Relaxed structures: P41212 Ti5Si4(101) on F-43m AgI(110)

1 cell of Ti5Si4(101) on 3 of AgI(110), with [010] along [001]; the film is strained by −0.3% and −2.5% in the plane and +1.0% along its normal. The learned potential PET-MAD placed the film on the substrate, for up to three pairs of terminations. DFT then relaxed up to 6 Å on each side of the interface, with the rest of the substrate held and the rest of the film rigid, and the same atoms of each slab alone.

The interface (24 Ag, 24 I, 32 Si and 40 Ti atoms), relaxed in r2SCAN+rVV10:
120
Lattice="0 6.5123 0 -13.8147 0 0 0 0 43.2" pbc="T T F"
I -9.605 1.716 7.269
I -5 1.716 7.269
I -0.395 1.716 7.269
Ag -11.945 2.559 8.6
Ag -7.34 2.559 8.6
Ag -2.735 2.559 8.6
Ag -13.541 0.201 9.496
Ag -8.937 0.201 9.496
Ag -4.332 0.201 9.496
I -11.331 5.031 9.776
I -6.726 5.031 9.776
I -2.121 5.031 9.776
I -9.21 1.628 11.975
I -4.605 1.628 11.975
I 0 1.628 11.975
Ag -11.512 3.256 11.975
Ag -6.907 3.256 11.975
Ag -2.302 3.256 11.975
Ag -9.21 0 14.277
Ag -4.605 0 14.277
Ag 0 0 14.277
I -11.512 4.884 14.277
I -6.907 4.884 14.277
I -2.302 4.884 14.277
I -9.21 1.628 16.58
I -4.605 1.628 16.58
I 0 1.628 16.58
Ag -11.512 3.256 16.58
Ag -6.907 3.256 16.58
Ag -2.302 3.256 16.58
Ag -9.21 0 18.882
Ag -4.605 0 18.882
Ag 0 0 18.882
I -11.512 4.884 18.882
I -6.907 4.884 18.882
I -2.302 4.884 18.882
Ag -11.493 1.853 19.25
I -9.03 2.089 20.722
I -0.047 1.98 20.985
I -4.998 1.728 21.056
Ag -2.618 3.241 21.271
Ag -11.483 2.176 22.54
I -10.917 5.326 22.74
Ag -8.327 3.774 23.126
I -3.861 4.954 23.208
Ag -7.473 0.642 23.452
Ag -5.558 2.597 23.707
I -0.536 5.921 23.897
Si -9.734 1.671 24.315
Si -6.803 4.988 24.78
Ti -11.994 0.554 24.885
Ti -11.044 3.667 24.992
Si -3.531 1.73 25.294
Ti -9.094 5.919 25.362
Ti -7.88 2.794 25.631
Ti -0.977 1.438 25.704
Ti -2.885 5.884 25.776
Ti -5.72 0.564 25.907
Ti -4.846 3.845 26.019
Si -2.325 3.428 26.404
Ti -0.066 4.814 26.443
Si -12.706 2.525 26.456
Si -11.298 5.554 26.707
Ti -10.338 1.575 26.886
Si -9.549 3.983 27.068
Si -7.917 0.822 27.215
Ti -7.157 4.872 27.415
Si -6.193 2.474 27.653
Si -4.705 5.659 27.74
Si -1.385 0.191 27.775
Ti -12.667 0.552 28.024
Ti -3.615 1.538 28.045
Ti -0.766 2.641 28.332
Ti -11.707 3.714 28.627
Ti -2.563 4.677 28.602
Ti -9.541 6.006 28.562
Si -0.038 5.108 29.019
Ti -8.521 2.72 29.111
Ti -6.331 0.473 29.172
Si -10.713 1.401 29.549
Ti -5.386 3.75 29.734
Si -7.675 5.046 29.978
Si -4.056 6.069 30.031
Si -2.791 2.805 30.129
Si -13.008 1.784 30.191
Ti -1.474 0.488 30.457
Si -9.971 4.661 30.619
Ti -0.529 3.726 30.954
Ti -12.139 5.984 31.032
Si -6.822 1.845 31.15
Ti -8.978 0.474 31.547
Ti -4.303 1.415 31.588
Ti -11.115 2.762 31.611
Ti -6.111 5.872 31.82
Ti -8.058 3.766 32.121
Ti -3.265 4.739 32.094
Si -2.149 2.361 32.424
Si -5.512 3.446 32.411
Si -0.627 5.705 32.509
Ti -13.52 1.613 32.705
Si -12.757 4.094 32.917
Si -11.146 0.762 33.123
Ti -10.343 4.866 33.276
Si -9.433 2.386 33.615
Si -7.989 5.762 33.639
Si -4.515 0.091 33.727
Ti -6.775 1.498 33.714
Ti -2.002 0.45 34.08
Ti -1.131 3.76 34.211
Ti -3.994 2.543 34.371
Ti -5.873 4.601 34.604
Ti -12.74 6.067 34.612
Ti -11.772 2.751 34.788
Si -3.293 4.911 34.876
Ti -9.669 0.403 35.215
Si -0.194 1.667 35.334
Ti -8.552 3.985 35.443
Si -7.253 6.413 35.826
Si -10.893 4.851 35.898
Si -6.394 2.477 35.963

The strained slab of P41212 Ti5Si4(101) alone (32 Si and 40 Ti atoms), relaxed in r2SCAN+rVV10:
72
Lattice="0 6.5123 0 -13.8147 0 0 0 0 25.6" pbc="T T F"
Si -9.77 1.571 6.905
Si -6.662 4.965 7.488
Ti -12.011 0.668 7.588
Ti -10.96 3.606 7.685
Si -3.559 1.712 7.957
Ti -8.922 5.968 8.068
Ti -7.918 2.83 8.218
Ti -0.96 1.344 8.391
Ti -5.726 0.545 8.626
Ti -2.92 5.896 8.581
Ti -4.843 3.776 8.764
Si -2.299 3.432 9.021
Ti -0.071 4.92 9.073
Si -12.72 2.58 9.155
Si -11.252 5.588 9.299
Ti -10.337 1.615 9.578
Si -9.518 4.008 9.752
Si -7.917 0.865 9.918
Ti -7.163 4.888 10.146
Si -6.207 2.479 10.344
Si -1.378 0.207 10.494
Si -4.73 5.646 10.461
Ti -12.65 0.566 10.694
Ti -3.604 1.525 10.736
Ti -0.767 2.659 11.014
Ti -11.692 3.752 11.303
Ti -2.568 4.674 11.256
Ti -9.544 6.031 11.254
Si -0.032 5.119 11.696
Ti -8.533 2.744 11.823
Ti -6.33 0.491 11.873
Si -10.717 1.426 12.232
Ti -5.398 3.76 12.418
Si -7.679 5.069 12.678
Si -4.046 6.077 12.727
Si -2.79 2.824 12.819
Si -13.007 1.802 12.881
Ti -1.474 0.506 13.148
Si -9.97 4.679 13.309
Ti -0.529 3.744 13.645
Ti -12.138 6.003 13.723
Si -6.821 1.864 13.84
Ti -8.977 0.493 14.238
Ti -4.303 1.434 14.279
Ti -11.114 2.78 14.301
Ti -6.11 5.891 14.511
Ti -8.057 3.785 14.811
Ti -3.265 4.758 14.785
Si -2.148 2.379 15.114
Si -5.511 3.465 15.101
Si -0.626 5.723 15.199
Ti -13.519 1.631 15.395
Si -12.756 4.113 15.607
Si -11.145 0.781 15.814
Ti -10.342 4.884 15.967
Si -9.432 2.405 16.305
Si -7.988 5.78 16.329
Si -4.514 0.109 16.417
Ti -6.774 1.517 16.404
Ti -2.001 0.469 16.771
Ti -1.13 3.778 16.901
Ti -3.993 2.562 17.061
Ti -5.873 4.619 17.295
Ti -12.739 6.086 17.303
Ti -11.771 2.769 17.478
Si -3.292 4.929 17.566
Ti -9.669 0.421 17.905
Si -0.194 1.686 18.024
Ti -8.551 4.003 18.133
Si -7.253 6.431 18.517
Si -10.892 4.87 18.589
Si -6.393 2.495 18.653

The interface (24 Ag, 24 I, 32 Si and 40 Ti atoms), relaxed in r2SCAN+rVV10:
120
Lattice="0 6.5123 0 -13.8147 0 0 0 0 43.2" pbc="T T F"
I -9.605 1.716 7.204
I -5 1.716 7.204
I -0.395 1.716 7.204
Ag -11.945 2.559 8.535
Ag -7.34 2.559 8.535
Ag -2.735 2.559 8.535
Ag -13.541 0.201 9.431
Ag -8.937 0.201 9.431
Ag -4.332 0.201 9.431
I -11.331 5.031 9.711
I -6.726 5.031 9.711
I -2.121 5.031 9.711
I -9.21 1.628 11.91
I -4.605 1.628 11.91
I 0 1.628 11.91
Ag -11.512 3.256 11.91
Ag -6.907 3.256 11.91
Ag -2.302 3.256 11.91
Ag -9.21 0 14.212
Ag -4.605 0 14.212
Ag 0 0 14.212
I -11.512 4.884 14.212
I -6.907 4.884 14.212
I -2.302 4.884 14.212
I -9.21 1.628 16.515
I -4.605 1.628 16.515
I 0 1.628 16.515
Ag -11.512 3.256 16.515
Ag -6.907 3.256 16.515
Ag -2.302 3.256 16.515
Ag -9.21 0 18.817
Ag -4.605 0 18.817
Ag 0 0 18.817
I -11.512 4.884 18.817
I -6.907 4.884 18.817
I -2.302 4.884 18.817
I -9.382 2.139 20.627
I -13.717 1.798 20.941
Ag -6.734 2.852 20.891
Ag -2.258 3.262 21.123
I -4.41 1.491 21.3
Ag -11.563 2.748 22.587
I -10.829 5.999 22.878
I -6.748 4.909 22.99
I -2.412 5.311 23.148
Ag -8.37 1.419 23.244
Ag -13.808 6.416 23.791
Ag -5.622 2.401 23.91
Si -13.533 2.287 24.404
Si -9.844 3.284 24.501
Ti -12.091 4.394 24.917
Si -6.696 0.322 25.025
Ti -11.272 1.299 25.062
Ti -9.066 5.555 25.385
Si -3.74 3.362 25.52
Ti -1.169 3.845 25.675
Ti -7.991 2.314 25.808
Ti -3.154 5.774 25.945
Ti -5.876 4.563 26.079
Ti -4.936 1.337 26.428
Ti -0.198 0.306 26.505
Si -2.435 1.721 26.522
Si -12.865 2.594 26.655
Si -11.389 5.967 26.768
Ti -10.484 3.483 27.041
Si -9.695 1.065 27.141
Si -8.076 4.272 27.383
Ti -7.314 0.22 27.572
Si -6.383 2.661 27.872
Si -1.533 4.938 27.867
Si -4.884 5.94 27.953
Ti -3.76 3.592 28.231
Ti -12.8 4.566 28.168
Ti -0.923 2.487 28.475
Ti -2.728 0.446 28.719
Ti -11.841 1.356 28.729
Ti -9.697 5.604 28.703
Si -0.2 0.007 29.128
Ti -8.704 2.358 29.24
Ti -6.51 4.643 29.358
Si -10.865 3.691 29.686
Ti -5.542 1.357 29.894
Si -7.833 0.07 30.134
Si -4.232 5.549 30.2
Si -2.932 2.298 30.272
Si -13.149 3.32 30.335
Ti -1.609 4.618 30.584
Si -10.109 0.45 30.758
Ti -0.669 1.375 31.087
Ti -12.277 5.636 31.169
Si -6.961 3.28 31.339
Ti -4.434 3.69 31.737
Ti -9.134 4.624 31.679
Ti -11.26 2.343 31.751
Ti -6.245 5.738 31.981
Ti -3.41 0.365 32.246
Ti -8.194 1.341 32.287
Si -2.266 2.74 32.532
Si -5.65 1.672 32.553
Si -0.771 5.908 32.634
Ti -13.663 3.489 32.84
Si -12.909 1.009 33.052
Si -11.303 4.351 33.256
Ti -10.499 0.251 33.404
Si -8.15 5.837 33.745
Si -9.58 2.744 33.755
Si -4.67 4.965 33.909
Ti -6.93 3.56 34.011
Ti -2.137 4.644 34.203
Ti -1.288 1.327 34.337
Ti -4.051 2.52 34.421
Ti -6.033 0.463 34.653
Ti -12.909 5.544 34.746
Ti -11.931 2.368 34.917
Si -3.456 0.166 35.039
Ti -9.835 4.729 35.34
Ti -8.764 1.092 35.505
Si -0.357 3.424 35.471
Si -11.075 0.266 36.032
Si -7.494 5.38 35.975

The strained slab of P41212 Ti5Si4(101) alone (32 Si and 40 Ti atoms), relaxed in r2SCAN+rVV10:
72
Lattice="0 6.5123 0 -13.8147 0 0 0 0 25.6" pbc="T T F"
Si -9.833 3.542 6.948
Si -13.445 2.088 7.017
Si -6.778 0.156 7.508
Ti -12.156 4.305 7.505
Ti -11.086 1.506 7.651
Si -3.728 3.41 7.999
Ti -9.016 5.651 8.095
Ti -8.015 2.294 8.264
Ti -1.13 3.655 8.372
Ti -3.108 5.753 8.59
Ti -5.876 4.579 8.672
Ti -4.999 1.349 8.822
Ti -0.239 0.318 9.031
Si -2.499 1.694 9.112
Si -11.393 6.005 9.236
Si -12.812 2.551 9.255
Ti -10.464 3.503 9.601
Si -9.656 1.107 9.756
Si -8.056 4.257 9.96
Ti -7.3 0.231 10.18
Si -6.358 2.646 10.398
Si -1.514 4.922 10.458
Si -4.882 5.98 10.506
Ti -12.781 4.569 10.707
Ti -3.752 3.604 10.783
Ti -0.911 2.467 11.04
Ti -2.72 0.426 11.299
Ti -11.825 1.354 11.334
Ti -9.702 5.609 11.258
Si -0.186 0.004 11.682
Ti -8.688 2.367 11.849
Ti -6.489 4.63 11.92
Si -10.856 3.699 12.254
Ti -5.546 1.359 12.459
Si -7.829 0.065 12.701
Si -2.928 2.294 12.839
Si -4.228 5.544 12.767
Si -13.145 3.315 12.901
Ti -1.605 4.614 13.151
Si -10.105 0.446 13.324
Ti -0.665 1.37 13.654
Ti -12.273 5.632 13.736
Si -6.957 3.275 13.906
Ti -9.13 4.62 14.246
Ti -11.256 2.339 14.318
Ti -4.431 3.686 14.303
Ti -6.241 5.734 14.548
Ti -3.406 0.36 14.812
Ti -8.19 1.336 14.853
Si -5.646 1.667 15.12
Si -2.262 2.736 15.098
Si -0.767 5.903 15.201
Ti -13.659 3.484 15.407
Si -12.904 1.004 15.618
Si -11.299 4.346 15.823
Ti -10.495 0.246 15.971
Si -9.576 2.739 16.322
Si -8.146 5.832 16.312
Si -4.666 4.961 16.476
Ti -6.926 3.556 16.578
Ti -2.133 4.64 16.77
Ti -1.284 1.322 16.904
Ti -4.047 2.516 16.988
Ti -6.029 0.459 17.22
Ti -12.905 5.539 17.313
Ti -11.927 2.363 17.484
Si -3.452 0.161 17.606
Ti -9.831 4.724 17.907
Si -0.353 3.419 18.038
Ti -8.76 1.088 18.072
Si -7.49 5.376 18.542
Si -11.071 0.261 18.599

The interface (24 Ag, 24 I, 32 Si and 40 Ti atoms), relaxed in r2SCAN+rVV10:
120
Lattice="0 6.5123 0 -13.8147 0 0 0 0 43.2" pbc="T T F"
I -9.605 1.716 7.04
I -5 1.716 7.04
I -0.395 1.716 7.04
Ag -11.945 2.559 8.37
Ag -7.34 2.559 8.37
Ag -2.735 2.559 8.37
Ag -13.541 0.201 9.267
Ag -8.937 0.201 9.267
Ag -4.332 0.201 9.267
I -11.331 5.031 9.547
I -6.726 5.031 9.547
I -2.121 5.031 9.547
I -9.21 1.628 11.746
I -4.605 1.628 11.746
I 0 1.628 11.746
Ag -11.512 3.256 11.746
Ag -6.907 3.256 11.746
Ag -2.302 3.256 11.746
Ag -9.21 0 14.048
Ag -4.605 0 14.048
Ag 0 0 14.048
I -11.512 4.884 14.048
I -6.907 4.884 14.048
I -2.302 4.884 14.048
I -9.21 1.628 16.351
I -4.605 1.628 16.351
I 0 1.628 16.351
Ag -11.512 3.256 16.351
Ag -6.907 3.256 16.351
Ag -2.302 3.256 16.351
Ag -9.21 0 18.653
Ag -4.605 0 18.653
Ag 0 0 18.653
I -11.512 4.884 18.653
I -6.907 4.884 18.653
I -2.302 4.884 18.653
Ag -6.669 2.825 20.47
I -0.091 1.971 20.611
I -9.156 1.727 20.828
I -4.302 1.616 21.008
Ag -11.52 3.323 21.234
Ag -2.311 3.689 21.353
I -10.423 5.38 22.933
Ag -13.755 3.06 23.157
I -6.365 4.162 23.195
I -2.512 5.774 23.178
Ag -7.99 0.678 23.433
Ag -5.049 1.68 24.018
Si -0.106 5.181 24.484
Si -12.99 1.092 24.595
Si -9.319 2.603 24.602
Ti -11.592 3.589 24.98
Si -6.119 6.113 25.15
Ti -10.573 0.582 25.18
Si -3.024 2.641 25.508
Ti -8.43 4.814 25.498
Ti -7.422 1.589 25.927
Ti -0.466 3 25.949
Ti -2.433 5.017 26.058
Ti -5.222 3.81 26.181
Ti -4.282 0.59 26.479
Si -1.817 0.955 26.691
Ti -13.397 6.031 26.723
Si -12.212 1.792 26.775
Si -10.766 5.185 26.847
Ti -9.849 2.714 27.17
Si -9.06 0.295 27.284
Si -7.43 3.529 27.5
Ti -6.673 5.983 27.689
Si -5.73 1.905 27.954
Si -4.23 5.186 28.049
Si -0.895 4.152 28.072
Ti -3.121 2.812 28.31
Ti -12.153 3.789 28.302
Ti -0.265 1.701 28.619
Ti -9.066 4.838 28.827
Ti -11.2 0.586 28.861
Ti -2.08 6.187 28.862
Si -13.355 5.732 29.307
Ti -8.046 1.602 29.367
Ti -5.862 3.877 29.474
Si -10.215 2.923 29.816
Ti -4.903 0.588 29.995
Si -3.59 4.785 30.33
Si -7.191 5.818 30.265
Si -2.289 1.534 30.403
Si -12.506 2.556 30.465
Ti -0.969 3.857 30.723
Si -9.464 6.2 30.889
Ti -0.023 0.606 31.227
Ti -11.636 4.876 31.299
Si -6.324 2.501 31.451
Ti -8.472 3.887 31.829
Ti -10.635 1.575 31.869
Ti -3.794 2.935 31.881
Ti -5.611 4.962 32.12
Ti -7.537 0.547 32.423
Ti -2.765 6.098 32.391
Si -4.997 0.891 32.651
Si -1.626 1.969 32.67
Si -0.126 5.143 32.784
Ti -13.019 2.727 32.973
Si -12.261 0.247 33.2
Si -10.661 3.602 33.375
Ti -9.833 6.004 33.539
Si -8.948 2.015 33.79
Si -7.45 5.065 33.998
Ti -6.307 2.699 34.074
Si -4.077 4.191 34.098
Ti -1.501 3.87 34.344
Ti -0.645 0.564 34.484
Ti -3.44 1.745 34.546
Ti -5.406 6.287 34.775
Ti -12.234 4.786 34.897
Ti -11.245 1.622 35.047
Si -2.829 5.907 35.188
Ti -9.164 3.964 35.418
Ti -8.132 0.499 35.536
Si -13.503 2.663 35.599
Si -10.346 6.021 36.191

The strained slab of P41212 Ti5Si4(101) alone (32 Si and 40 Ti atoms), relaxed in r2SCAN+rVV10:
72
Lattice="0 6.5123 0 -13.8147 0 0 0 0 25.6" pbc="T T F"
Si -13.156 5.374 6.814
Si -12.974 1.264 7.014
Si -9.22 2.671 6.964
Ti -11.533 3.511 7.418
Si -6.149 5.899 7.539
Ti -10.579 0.625 7.629
Si -3.062 2.69 7.982
Ti -8.392 4.823 8.085
Ti -7.386 1.512 8.282
Ti -0.463 3.113 8.329
Ti -2.442 5.05 8.6
Ti -5.226 3.815 8.677
Ti -4.338 0.6 8.826
Si -1.849 1.034 9.133
Si -12.217 1.798 9.25
Ti -13.442 6.061 9.184
Si -10.747 5.178 9.261
Ti -9.845 2.707 9.604
Si -9.047 0.307 9.733
Si -7.423 3.481 9.971
Ti -6.675 5.976 10.193
Si -5.722 1.881 10.4
Si -0.884 4.165 10.513
Si -4.247 5.228 10.511
Ti -3.113 2.857 10.796
Ti -12.146 3.807 10.752
Ti -0.271 1.719 11.078
Ti -11.207 0.584 11.32
Ti -9.061 4.834 11.276
Ti -2.089 6.205 11.298
Ti -8.055 1.586 11.838
Si -13.363 5.741 11.76
Ti -5.853 3.869 11.933
Si -10.217 2.924 12.268
Ti -4.905 0.591 12.459
Si -7.189 5.819 12.724
Si -3.589 4.785 12.789
Si -2.288 1.535 12.862
Si -12.505 2.556 12.924
Ti -0.968 3.858 13.182
Si -9.463 6.201 13.348
Ti -0.021 0.607 13.687
Ti -11.635 4.877 13.758
Si -6.323 2.502 13.91
Ti -10.634 1.576 14.328
Ti -3.792 2.936 14.34
Ti -8.471 3.888 14.289
Ti -5.609 4.963 14.579
Ti -7.536 0.547 14.882
Ti -2.763 6.099 14.85
Si -4.996 0.892 15.111
Si -1.625 1.969 15.129
Si -0.125 5.144 15.243
Ti -13.018 2.728 15.432
Si -12.26 0.248 15.659
Si -10.66 3.602 15.834
Ti -9.832 6.005 15.998
Si -8.947 2.016 16.249
Ti -6.306 2.7 16.533
Si -7.449 5.065 16.457
Si -4.076 4.191 16.557
Ti -1.5 3.871 16.803
Ti -0.644 0.565 16.943
Ti -3.439 1.746 17.005
Ti -5.405 6.288 17.234
Ti -12.232 4.787 17.356
Ti -11.243 1.623 17.506
Si -2.828 5.908 17.647
Ti -9.163 3.965 17.877
Ti -8.131 0.5 17.995
Si -13.501 2.664 18.058
Si -10.345 6.021 18.65
